Relaxed structures from a DFT study of these cases:
- octylphosphonic acid adsorbed on amorphous SiO2 with 4.1 OH per nm²
- the reaction OctPO3H2 → C8H18O3P* + H* (by O-H scission, opening one of the surface's Si-O bonds; OctPO3H2 = octylphosphonic acid) on amorphous SiO2 with 4.1 OH per nm²
- the reaction OH* + OctPO3H2 → C8H18O3P* + H2O (OctPO3H2 = octylphosphonic acid) on amorphous SiO2 with 4.1 OH per nm²

They can include metastable forms and reference structures, such as a clean host or a free molecule. Learned potentials proposed many of the starting structures, and made any amorphous part.

A slab (C8H43O123PSi58), relaxed in r2SCAN+rVV10 with the first 68 atoms held:
233
Lattice="16.9037 0 0 -0.0083 17.1644 0 0 0 32.5" pbc="T T F"
H 10.616 1.342 6
H 2.16 9.924 6
H 2.668 0.668 6.221
H 15.612 7.37 6.189
H 7.798 8.538 6.236
H 11.116 9.25 6.221
H 7.156 15.952 6.189
H 16.246 17.12 6.236
O 8.445 7.943 6.618
O 16.893 16.526 6.618
O 2.127 1.013 6.933
O 10.575 9.595 6.933
O 16.772 5.327 7.092
O 8.316 13.909 7.092
H 2.018 3.974 7.212
H 10.465 12.556 7.212
Si 10.798 1.414 7.449
Si 15.903 6.655 7.436
Si 2.342 9.997 7.449
Si 7.447 15.237 7.436
O 12.301 2.023 7.744
Si 9.534 8.569 7.654
O 3.845 10.606 7.744
Si 1.078 17.151 7.654
H 5.013 0.811 7.884
H 13.46 9.394 7.884
Si 1.007 4.649 8.027
Si 9.455 13.231 8.027
O 9.667 2.399 8.086
O 14.518 6.223 8.148
O 2.218 8.501 8.092
O 1.211 10.981 8.086
O 6.062 14.805 8.148
O 10.665 17.083 8.092
O 10.306 7.273 8.21
O 1.85 15.855 8.21
O 16.693 7.598 8.481
O 8.237 16.18 8.481
O 14.925 2.126 8.704
O 6.469 10.708 8.704
O 0.374 0.865 8.784
O 1.732 5.892 8.81
O 8.822 9.447 8.784
O 10.179 14.474 8.81
O 10.386 4.781 8.875
O 1.93 13.363 8.875
Si 13.327 1.973 9
O 0.263 3.551 8.951
Si 1.32 7.47 8.968
Si 4.871 10.555 9
O 8.71 12.133 8.951
Si 9.767 16.052 8.968
Si 16.445 2.143 9.301
Si 9.608 3.452 9.312
Si 10.824 6.255 9.346
Si 7.989 10.725 9.301
Si 1.152 12.034 9.312
Si 2.368 14.837 9.346
O 13.062 0.506 9.647
O 4.606 9.089 9.647
O 8.096 3.811 9.835
O 16.543 12.393 9.835
O 12.956 3.131 10.101
O 4.5 11.713 10.101
O 10.35 2.717 10.562
O 1.894 11.3 10.562
O 10.039 6.651 10.685
O 1.583 15.233 10.685
Si 5.175 0.872 9.325
Si 13.622 9.448 9.332
O 6.319 1.985 9.451
O 14.753 10.575 9.465
O 12.413 6.219 9.657
Si 14.004 6.524 9.672
O 3.959 14.792 9.66
Si 5.546 15.112 9.666
O 14.197 8.089 9.985
O 5.726 16.675 9.991
O 3.829 1.263 10.137
O 12.275 9.811 10.164
O 1.256 7.875 10.537
O 9.698 16.453 10.535
Si 7.006 2.891 10.565
Si 15.447 11.482 10.575
O 14.88 5.776 10.827
O 6.446 14.359 10.801
O 16.498 1.983 10.899
O 8.036 10.56 10.903
Si 13.2 0.099 11.217
Si 4.742 8.683 11.218
O 5.836 3.773 11.264
O 14.268 12.342 11.289
O 2.119 2.568 11.522
O 6.155 7.989 11.514
O 14.608 16.582 11.514
Si 3.259 1.423 11.648
O 7.907 1.981 11.573
O 16.356 10.577 11.583
O 10.558 11.103 11.562
Si 13.169 3.001 11.708
O 0.148 4.396 11.746
O 3.528 7.763 11.719
Si 11.717 9.973 11.679
Si 4.722 11.59 11.702
O 11.976 16.334 11.71
O 8.61 12.957 11.767
Si 9.466 2.357 11.908
Si 0.569 2.823 11.894
Si 1.012 10.944 11.912
Si 9.011 11.378 11.915
O 14.647 3.509 12.043
Si 15.515 4.869 12.021
Si 1.957 8.096 11.971
O 6.2 12.103 12.036
Si 7.075 13.458 11.994
Si 10.409 16.677 11.963
O 13.106 1.445 12.102
Si 10.05 7.342 12.145
O 4.663 10.035 12.106
Si 1.599 15.948 12.131
O 11.171 8.533 12.226
O 2.702 17.147 12.166
O 8.618 8.027 12.382
O 0.168 16.619 12.372
O 10.187 1.042 12.491
O 1.734 9.63 12.497
O 4.449 2.01 12.625
Si 5.176 3.47 12.714
O 12.172 3.763 12.729
O 12.893 10.58 12.654
O 3.734 12.37 12.72
O 9.366 3.661 12.849
Si 7.086 7.859 12.826
Si 13.636 12.033 12.756
Si 15.543 16.463 12.827
O 0.939 12.254 12.852
O 1.427 7.164 13.172
O 9.865 15.745 13.162
O 4.148 4.579 13.298
O 10.198 6.18 13.271
O 1.773 14.786 13.259
O 0.384 2.263 13.38
O 6.786 6.369 13.383
O 8.803 10.825 13.41
O 12.589 13.121 13.369
O 15.244 14.962 13.359
O 15.432 5.409 13.543
O 6.969 14.041 13.503
O 6.461 3.602 13.724
O 14.94 12.218 13.725
O 15.29 0.503 13.9
O 6.801 9.079 13.891
Si 1.235 13.412 13.942
Si 9.676 4.799 13.959
Si 12.21 3.656 14.382
Si 6.822 5.079 14.375
Si 3.762 12.292 14.369
Si 15.298 13.689 14.361
Si 16.245 1.718 14.488
H 4.565 10.204 14.46
Si 7.704 10.329 14.475
H 13.09 1.609 14.623
Si 1.917 7.205 14.737
O 11.911 15.283 14.746
Si 10.366 15.81 14.72
O 4.01 16.644 14.683
Si 4.074 5.193 14.828
O 3.463 6.68 14.772
O 6.786 11.621 14.811
O 12.296 2.102 14.863
O 15.31 2.982 14.864
O 10.811 4.228 14.935
Si 14.97 4.587 14.9
O 8.35 5.011 14.883
O 3.885 10.751 14.872
O 2.37 12.859 14.936
Si 6.498 13.232 14.856
O 4.877 13.316 14.923
O 16.824 13.63 14.872
Si 12.567 13.826 14.854
H 4.48 15.815 14.859
O 13.355 4.611 14.955
H 10.858 0.817 15.146
H 2.357 9.393 15.141
H 5.835 1.609 15.251
O 10.239 0.103 15.368
O 5.603 5.297 15.423
O 1.778 8.662 15.396
O 14.093 13.932 15.426
O 3.015 1.582 15.587
O 1.041 6.158 15.62
O 9.486 14.759 15.606
O 0.186 1.135 15.726
H 1.145 1.311 15.723
H 3.101 3.305 15.703
O 3.102 4.291 15.751
O 8.538 9.835 15.769
P 4.034 0.534 15.869
H 1.55 5.365 15.869
O 11.616 12.991 15.883
H 10.011 14.017 15.948
O 5.511 1.093 16.003
H 16.374 5.785 16.101
H 7.921 14.405 16.059
O 15.524 5.314 16.206
H 11.904 12.152 16.249
O 7.047 13.972 16.159
H 1.957 16.099 16.383
H 8.085 9.371 16.474
H 14.072 11.128 16.659
H 16.445 10.607 17.143
H 0.272 14.722 17.212
H 15.578 13.001 17.287
H 1.144 12.406 17.413
H 4.52 15.947 17.355
C 2.345 16.209 17.403
C 3.783 16.759 17.364
H 14.177 9.583 17.503
H 2.82 14.125 17.517
C 14.346 10.655 17.609
C 15.798 10.976 17.946
H 1.691 16.941 17.884
C 16.027 12.471 18.133
C 0.769 14.388 18.129
C 2.224 14.85 18.084
H 4.021 0.221 18.228
C 0.589 12.878 18.232
H 13.67 11.031 18.382
H 16.098 10.436 18.85
H 15.482 12.818 19.02
H 0.246 14.889 18.951
H 2.653 14.886 19.091
H 1.028 12.5 19.163

A slab (C8H43O123PSi58), relaxed in r2SCAN+rVV10 with the first 68 atoms held:
233
Lattice="16.9037 0 0 -0.0083 17.1644 0 0 0 32.5" pbc="T T F"
H 10.616 1.342 6
H 2.16 9.924 6
H 2.668 0.668 6.221
H 15.612 7.37 6.189
H 7.798 8.538 6.236
H 11.116 9.25 6.221
H 7.156 15.952 6.189
H 16.246 17.12 6.236
O 8.445 7.943 6.618
O 16.893 16.526 6.618
O 2.127 1.013 6.933
O 10.575 9.595 6.933
O 16.772 5.327 7.092
O 8.316 13.909 7.092
H 2.018 3.974 7.212
H 10.465 12.556 7.212
Si 10.798 1.414 7.449
Si 15.903 6.655 7.436
Si 2.342 9.997 7.449
Si 7.447 15.237 7.436
O 12.301 2.023 7.744
Si 9.534 8.569 7.654
O 3.845 10.606 7.744
Si 1.078 17.151 7.654
H 5.013 0.811 7.884
H 13.46 9.394 7.884
Si 1.007 4.649 8.027
Si 9.455 13.231 8.027
O 9.667 2.399 8.086
O 14.518 6.223 8.148
O 2.218 8.501 8.092
O 1.211 10.981 8.086
O 6.062 14.805 8.148
O 10.665 17.083 8.092
O 10.306 7.273 8.21
O 1.85 15.855 8.21
O 16.693 7.598 8.481
O 8.237 16.18 8.481
O 14.925 2.126 8.704
O 6.469 10.708 8.704
O 0.374 0.865 8.784
O 1.732 5.892 8.81
O 8.822 9.447 8.784
O 10.179 14.474 8.81
O 10.386 4.781 8.875
O 1.93 13.363 8.875
Si 13.327 1.973 9
O 0.263 3.551 8.951
Si 1.32 7.47 8.968
Si 4.871 10.555 9
O 8.71 12.133 8.951
Si 9.767 16.052 8.968
Si 16.445 2.143 9.301
Si 9.608 3.452 9.312
Si 10.824 6.255 9.346
Si 7.989 10.725 9.301
Si 1.152 12.034 9.312
Si 2.368 14.837 9.346
O 13.062 0.506 9.647
O 4.606 9.089 9.647
O 8.096 3.811 9.835
O 16.543 12.393 9.835
O 12.956 3.131 10.101
O 4.5 11.713 10.101
O 10.35 2.717 10.562
O 1.894 11.3 10.562
O 10.039 6.651 10.685
O 1.583 15.233 10.685
Si 5.179 0.864 9.329
Si 13.626 9.45 9.331
O 6.315 1.986 9.452
O 14.759 10.574 9.463
O 12.415 6.217 9.66
Si 14.005 6.526 9.668
O 3.959 14.797 9.659
Si 5.549 15.104 9.672
O 14.198 8.089 9.988
O 5.739 16.669 9.989
O 3.832 1.236 10.155
O 12.281 9.816 10.162
O 1.257 7.873 10.535
O 9.7 16.452 10.536
Si 7.005 2.89 10.567
Si 15.448 11.481 10.577
O 14.898 5.77 10.805
O 6.436 14.351 10.818
O 16.494 1.98 10.903
O 8.045 10.556 10.899
Si 13.2 0.096 11.216
Si 4.75 8.68 11.214
O 5.821 3.751 11.273
O 14.265 12.335 11.292
O 2.114 2.532 11.544
O 6.167 7.987 11.497
O 14.606 16.57 11.514
O 7.909 1.98 11.571
O 16.357 10.572 11.581
O 10.569 11.112 11.551
Si 3.268 1.399 11.666
Si 13.173 3.003 11.704
O 3.535 7.756 11.715
Si 11.72 9.979 11.675
Si 4.725 11.585 11.704
O 11.977 16.336 11.708
O 0.156 4.377 11.774
O 8.61 12.962 11.755
Si 9.466 2.356 11.91
Si 0.567 2.8 11.91
Si 1.013 10.943 11.912
Si 9.018 11.386 11.902
O 14.651 3.515 12.041
Si 15.522 4.873 12.007
Si 1.966 8.096 11.963
O 6.207 12.086 12.036
Si 7.073 13.448 12.012
Si 10.408 16.676 11.967
O 13.12 1.446 12.103
Si 10.065 7.339 12.145
O 4.666 10.028 12.102
Si 1.595 15.934 12.139
O 11.18 8.535 12.22
O 2.716 17.124 12.214
O 8.633 8.019 12.395
O 0.165 16.619 12.375
O 10.197 1.046 12.487
O 1.736 9.626 12.491
O 4.443 1.997 12.649
Si 5.192 3.446 12.741
O 12.178 3.77 12.722
O 12.898 10.571 12.661
O 3.738 12.362 12.722
Si 7.093 7.852 12.812
Si 13.633 12.033 12.762
Si 15.539 16.453 12.827
O 9.372 3.662 12.851
O 0.931 12.246 12.858
O 1.429 7.159 13.16
O 9.879 15.752 13.173
O 4.143 4.535 13.346
O 10.226 6.17 13.259
O 1.753 14.775 13.264
O 0.383 2.235 13.404
O 6.784 6.362 13.358
O 8.813 10.818 13.388
O 12.583 13.106 13.382
O 15.244 14.966 13.39
O 15.416 5.456 13.513
O 6.982 13.998 13.53
O 6.492 3.625 13.713
O 14.942 12.213 13.725
O 15.27 0.51 13.888
O 6.808 9.06 13.881
Si 9.689 4.801 13.956
Si 1.233 13.398 13.955
Si 12.214 3.674 14.374
Si 6.847 5.088 14.366
Si 3.768 12.261 14.374
Si 15.289 13.679 14.383
H 13.046 1.594 14.451
Si 16.186 1.751 14.475
H 4.575 10.172 14.499
Si 7.73 10.289 14.462
Si 1.926 7.221 14.719
O 11.944 15.299 14.739
Si 10.396 15.829 14.73
O 15.284 3.041 14.824
Si 4.111 5.225 14.836
O 3.472 6.692 14.756
O 3.842 10.699 14.839
O 12.345 2.122 14.852
O 10.814 4.218 14.939
Si 14.946 4.647 14.87
O 13.334 4.668 14.94
O 8.371 5.043 14.88
O 6.842 11.573 14.852
O 2.379 12.844 14.929
Si 6.525 13.186 14.891
O 16.82 13.616 14.888
Si 12.541 13.81 14.875
H 13.466 9.191 14.989
O 4.911 13.213 14.96
H 10.897 0.845 15.128
H 2.407 9.398 15.138
O 10.283 0.133 15.36
O 5.633 5.318 15.424
O 1.797 8.679 15.364
O 14.08 13.904 15.443
H 9.947 8.359 15.491
O 1.038 6.186 15.61
O 10.889 8.108 15.596
H 15.924 10.179 15.629
O 9.518 14.803 15.637
O 8.543 9.661 15.719
O 0.134 1.241 15.754
O 3.132 4.381 15.834
H 3.216 3.429 15.923
H 1.548 5.417 15.914
O 11.563 13.027 15.888
H 10.059 14.048 15.942
H 9.294 10.209 16.041
H 11.477 12.052 16.031
H 16.368 5.828 16.063
C 13.368 9.081 16.073
H 7.956 14.379 16.072
O 15.503 5.384 16.172
O 7.116 13.89 16.191
H 13.726 8.079 16.335
O 11.008 10.52 16.379
H 1.281 11.034 16.429
H 16.577 0.868 16.506
P 11.644 9.168 16.489
H 13.787 11.157 16.504
C 15.645 10.095 16.687
C 14.132 10.171 16.837
H 16.002 9.115 17.022
H 16.009 12.175 17.103
H 3.516 11.778 17.238
C 0.944 11.12 17.466
C 16.329 11.199 17.489
H 1.386 13.216 17.503
H 3.671 14.221 17.734
H 13.881 10.105 17.9
O 11.618 8.637 17.987
H 1.27 10.199 17.963
C 1.625 12.327 18.097
C 3.14 12.174 18.187
H 10.892 8.996 18.51
H 15.978 11.159 18.528
C 3.857 13.476 18.512
H 4.937 13.339 18.579
H 3.381 11.413 18.938
H 1.216 12.508 19.099
H 3.509 13.891 19.462

A slab (H24O120Si58), relaxed in r2SCAN+rVV10 with the first 68 atoms held:
202
Lattice="16.9037 0 0 -0.0083 17.1644 0 0 0 32.5" pbc="T T F"
H 10.616 1.342 6
H 2.16 9.924 6
H 2.668 0.668 6.221
H 15.612 7.37 6.189
H 7.798 8.538 6.236
H 11.116 9.25 6.221
H 7.156 15.952 6.189
H 16.246 17.12 6.236
O 8.445 7.943 6.618
O 16.893 16.526 6.618
O 2.127 1.013 6.933
O 10.575 9.595 6.933
O 16.772 5.327 7.092
O 8.316 13.909 7.092
H 2.018 3.974 7.212
H 10.465 12.556 7.212
Si 10.798 1.414 7.449
Si 15.903 6.655 7.436
Si 2.342 9.997 7.449
Si 7.447 15.237 7.436
O 12.301 2.023 7.744
Si 9.534 8.569 7.654
O 3.845 10.606 7.744
Si 1.078 17.151 7.654
H 5.013 0.811 7.884
H 13.46 9.394 7.884
Si 1.007 4.649 8.027
Si 9.455 13.231 8.027
O 9.667 2.399 8.086
O 14.518 6.223 8.148
O 2.218 8.501 8.092
O 1.211 10.981 8.086
O 6.062 14.805 8.148
O 10.665 17.083 8.092
O 10.306 7.273 8.21
O 1.85 15.855 8.21
O 16.693 7.598 8.481
O 8.237 16.18 8.481
O 14.925 2.126 8.704
O 6.469 10.708 8.704
O 0.374 0.865 8.784
O 1.732 5.892 8.81
O 8.822 9.447 8.784
O 10.179 14.474 8.81
O 10.386 4.781 8.875
O 1.93 13.363 8.875
Si 13.327 1.973 9
O 0.263 3.551 8.951
Si 1.32 7.47 8.968
Si 4.871 10.555 9
O 8.71 12.133 8.951
Si 9.767 16.052 8.968
Si 16.445 2.143 9.301
Si 9.608 3.452 9.312
Si 10.824 6.255 9.346
Si 7.989 10.725 9.301
Si 1.152 12.034 9.312
Si 2.368 14.837 9.346
O 13.062 0.506 9.647
O 4.606 9.089 9.647
O 8.096 3.811 9.835
O 16.543 12.393 9.835
O 12.956 3.131 10.101
O 4.5 11.713 10.101
O 10.35 2.717 10.562
O 1.894 11.3 10.562
O 10.039 6.651 10.685
O 1.583 15.233 10.685
Si 5.177 0.865 9.329
Si 13.625 9.448 9.329
O 6.314 1.987 9.454
O 14.762 10.569 9.455
O 12.415 6.215 9.66
Si 14.005 6.524 9.67
O 3.959 14.797 9.66
Si 5.549 15.106 9.67
O 14.194 8.088 9.988
O 5.739 16.67 9.988
O 3.831 1.236 10.157
O 12.279 9.818 10.158
O 1.255 7.872 10.536
O 9.703 16.454 10.536
Si 7.003 2.893 10.568
Si 15.45 11.475 10.568
O 14.9 5.772 10.809
O 6.443 14.355 10.81
O 16.492 1.977 10.902
O 8.037 10.559 10.902
Si 13.202 0.098 11.216
Si 4.746 8.68 11.215
O 5.819 3.755 11.273
O 14.266 12.337 11.272
O 2.11 2.526 11.548
O 6.161 7.988 11.5
O 10.559 11.109 11.548
O 14.609 16.571 11.503
O 7.908 1.985 11.574
O 16.355 10.568 11.575
Si 3.268 1.397 11.669
Si 13.173 3.003 11.705
O 3.531 7.757 11.714
Si 11.715 9.98 11.67
Si 4.717 11.585 11.704
O 11.979 16.339 11.715
O 0.156 4.372 11.777
O 8.604 12.956 11.775
Si 9.465 2.362 11.91
Si 0.563 2.795 11.913
Si 1.009 10.945 11.91
Si 9.011 11.378 11.913
O 14.652 3.513 12.035
Si 15.522 4.871 12.011
Si 1.962 8.1 11.966
O 6.197 12.095 12.034
Si 7.067 13.453 12.011
Si 10.409 16.682 11.966
O 13.121 1.447 12.104
Si 10.058 7.346 12.142
O 4.666 10.028 12.103
Si 1.602 15.928 12.142
O 11.177 8.538 12.218
O 2.722 17.119 12.217
O 8.626 8.028 12.374
O 0.171 16.611 12.374
O 10.194 1.049 12.49
O 1.738 9.632 12.489
O 4.439 2.004 12.65
Si 5.186 3.455 12.739
O 12.179 3.77 12.725
O 12.887 10.586 12.651
Si 13.634 12.038 12.739
O 3.725 12.352 12.725
O 9.373 3.672 12.846
Si 7.094 7.861 12.812
O 0.918 12.253 12.847
Si 15.543 16.446 12.815
O 1.427 7.174 13.17
O 9.875 15.756 13.171
O 4.139 4.548 13.342
O 10.218 6.186 13.268
O 12.586 13.13 13.342
O 1.762 14.767 13.268
O 0.376 2.223 13.404
O 6.79 6.371 13.363
O 8.824 10.807 13.404
O 15.238 14.957 13.367
O 15.418 5.438 13.522
O 6.963 14.017 13.523
O 6.485 3.631 13.713
O 14.933 12.216 13.712
O 15.272 0.491 13.885
O 6.813 9.069 13.883
Si 9.683 4.81 13.956
Si 1.227 13.392 13.957
Si 12.21 3.676 14.377
Si 6.842 5.094 14.366
Si 3.755 12.256 14.377
Si 15.29 13.678 14.367
H 13.039 1.599 14.478
Si 16.177 1.737 14.473
H 4.582 10.18 14.479
Si 7.722 10.313 14.47
Si 1.925 7.251 14.73
Si 10.374 15.833 14.73
O 15.247 3.009 14.807
Si 4.104 5.241 14.832
O 3.47 6.71 14.757
O 6.793 11.585 14.807
Si 12.551 13.823 14.832
O 11.918 15.293 14.758
O 12.32 2.121 14.854
O 10.811 4.23 14.937
Si 14.947 4.623 14.875
O 13.334 4.661 14.949
O 8.365 5.039 14.882
O 3.862 10.701 14.853
O 2.356 12.813 14.937
O 4.881 13.238 14.95
Si 6.493 13.199 14.875
O 16.813 13.622 14.883
H 10.875 0.849 15.132
H 2.418 9.431 15.131
O 10.266 0.132 15.366
O 5.627 5.331 15.421
O 1.809 8.714 15.367
O 14.074 13.91 15.422
O 1.038 6.226 15.631
O 9.487 14.809 15.632
O 0.12 1.241 15.761
O 3.124 4.395 15.827
O 8.575 9.812 15.752
O 11.571 12.978 15.827
H 3.204 3.442 15.909
H 1.542 5.451 15.927
H 11.644 12.024 15.905
H 9.992 14.035 15.929
H 16.37 5.81 16.07
H 7.917 14.389 16.069
O 15.543 5.303 16.186
O 7.09 13.88 16.186
H 8.111 9.495 16.528
H 16.563 1.057 16.58

A slab (H24O120Si58), relaxed in r2SCAN+rVV10 with the first 68 atoms held:
202
Lattice="16.9037 0 0 -0.0083 17.1644 0 0 0 32.5" pbc="T T F"
H 10.616 1.342 6
H 2.16 9.924 6
H 2.668 0.668 6.221
H 15.612 7.37 6.189
H 7.798 8.538 6.236
H 11.116 9.25 6.221
H 7.156 15.952 6.189
H 16.246 17.12 6.236
O 8.445 7.943 6.618
O 16.893 16.526 6.618
O 2.127 1.013 6.933
O 10.575 9.595 6.933
O 16.772 5.327 7.092
O 8.316 13.909 7.092
H 2.018 3.974 7.212
H 10.465 12.556 7.212
Si 10.798 1.414 7.449
Si 15.903 6.655 7.436
Si 2.342 9.997 7.449
Si 7.447 15.237 7.436
O 12.301 2.023 7.744
Si 9.534 8.569 7.654
O 3.845 10.606 7.744
Si 1.078 17.151 7.654
H 5.013 0.811 7.884
H 13.46 9.394 7.884
Si 1.007 4.649 8.027
Si 9.455 13.231 8.027
O 9.667 2.399 8.086
O 14.518 6.223 8.148
O 2.218 8.501 8.092
O 1.211 10.981 8.086
O 6.062 14.805 8.148
O 10.665 17.083 8.092
O 10.306 7.273 8.21
O 1.85 15.855 8.21
O 16.693 7.598 8.481
O 8.237 16.18 8.481
O 14.925 2.126 8.704
O 6.469 10.708 8.704
O 0.374 0.865 8.784
O 1.732 5.892 8.81
O 8.822 9.447 8.784
O 10.179 14.474 8.81
O 10.386 4.781 8.875
O 1.93 13.363 8.875
Si 13.327 1.973 9
O 0.263 3.551 8.951
Si 1.32 7.47 8.968
Si 4.871 10.555 9
O 8.71 12.133 8.951
Si 9.767 16.052 8.968
Si 16.445 2.143 9.301
Si 9.608 3.452 9.312
Si 10.824 6.255 9.346
Si 7.989 10.725 9.301
Si 1.152 12.034 9.312
Si 2.368 14.837 9.346
O 13.062 0.506 9.647
O 4.606 9.089 9.647
O 8.096 3.811 9.835
O 16.543 12.393 9.835
O 12.956 3.131 10.101
O 4.5 11.713 10.101
O 10.35 2.717 10.562
O 1.894 11.3 10.562
O 10.039 6.651 10.685
O 1.583 15.233 10.685
Si 5.179 0.865 9.329
Si 13.621 9.448 9.329
O 6.318 1.985 9.455
O 14.756 10.572 9.451
O 12.416 6.215 9.66
Si 14.005 6.525 9.67
O 3.957 14.799 9.659
Si 5.549 15.105 9.668
O 14.195 8.09 9.988
O 5.736 16.67 9.989
O 3.835 1.242 10.158
O 12.277 9.819 10.157
O 1.244 7.884 10.534
O 9.705 16.454 10.536
Si 7.003 2.894 10.569
Si 15.444 11.479 10.564
O 14.9 5.776 10.812
O 6.45 14.349 10.791
O 16.496 1.978 10.902
O 8.025 10.56 10.903
Si 13.203 0.097 11.214
Si 4.751 8.679 11.215
O 5.816 3.757 11.269
O 14.265 12.343 11.271
O 6.157 7.976 11.509
O 10.549 11.106 11.544
O 14.611 16.569 11.494
O 7.907 1.99 11.579
O 2.116 2.531 11.551
O 16.349 10.57 11.571
Si 3.274 1.402 11.671
Si 13.175 3.002 11.704
O 3.522 7.759 11.708
Si 11.706 9.981 11.667
Si 4.705 11.577 11.718
O 11.981 16.339 11.716
O 0.16 4.374 11.773
O 8.594 12.948 11.784
Si 9.466 2.363 11.912
Si 0.568 2.796 11.912
Si 1.001 10.957 11.902
Si 9 11.37 11.923
O 14.655 3.512 12.033
Si 15.525 4.869 12.009
Si 1.961 8.108 11.955
Si 7.061 13.463 12.01
Si 10.41 16.682 11.966
O 13.126 1.445 12.103
Si 10.055 7.346 12.143
O 4.656 10.021 12.091
O 6.172 12.118 12.059
Si 1.607 15.931 12.14
O 11.177 8.537 12.216
O 2.724 17.124 12.216
O 8.623 8.02 12.368
O 0.174 16.613 12.371
O 10.195 1.049 12.489
O 1.702 9.632 12.507
O 12.881 10.59 12.648
O 4.446 2.007 12.653
Si 5.194 3.459 12.741
O 12.185 3.77 12.725
Si 13.629 12.04 12.736
O 3.688 12.305 12.746
Si 7.092 7.889 12.828
O 0.899 12.255 12.849
Si 15.545 16.439 12.804
O 9.382 3.671 12.85
O 1.417 7.171 13.159
O 9.881 15.755 13.173
O 10.226 6.185 13.268
O 12.589 13.139 13.337
O 1.764 14.772 13.267
O 0.378 2.227 13.403
O 4.14 4.543 13.355
O 6.782 6.404 13.403
O 8.831 10.793 13.411
O 15.244 14.947 13.351
O 15.428 5.431 13.525
O 6.966 14.088 13.496
O 6.496 3.652 13.704
O 14.929 12.208 13.713
O 15.269 0.479 13.88
O 6.83 9.113 13.866
Si 9.69 4.812 13.958
Si 1.236 13.395 13.955
Si 12.213 3.671 14.378
Si 6.85 5.109 14.375
Si 3.776 12.25 14.407
Si 15.292 13.675 14.359
H 13.028 1.589 14.462
Si 16.183 1.719 14.466
Si 7.696 10.364 14.484
Si 1.956 7.221 14.696
Si 10.375 15.833 14.733
O 15.259 2.995 14.81
Si 4.118 5.224 14.848
O 3.488 6.701 14.768
O 6.871 11.702 14.821
Si 12.554 13.827 14.829
O 11.922 15.297 14.764
O 12.319 2.115 14.851
O 10.819 4.234 14.939
Si 14.955 4.606 14.873
O 8.374 5.042 14.885
H 1.279 9.333 14.904
O 2.35 12.802 14.936
O 4.876 13.302 14.9
Si 6.488 13.29 14.859
O 16.814 13.62 14.879
O 13.345 4.648 14.951
H 3.445 10.075 14.999
O 4.098 10.787 14.984
H 10.871 0.849 15.134
O 1.966 8.754 15.245
O 10.263 0.131 15.371
O 5.634 5.307 15.442
O 14.079 13.917 15.415
O 1.063 6.249 15.644
O 9.489 14.808 15.633
O 0.134 1.206 15.741
O 3.117 4.399 15.84
O 8.481 9.845 15.806
H 11.619 12.012 15.845
O 11.578 12.97 15.82
H 3.186 3.447 15.937
H 1.552 5.464 15.944
H 9.984 14.024 15.919
H 16.376 5.805 16.064
H 7.888 14.475 16.079
O 15.556 5.291 16.182
O 7.027 14.025 16.169
H 16.589 0.751 16.455
H 8.072 10.018 16.655
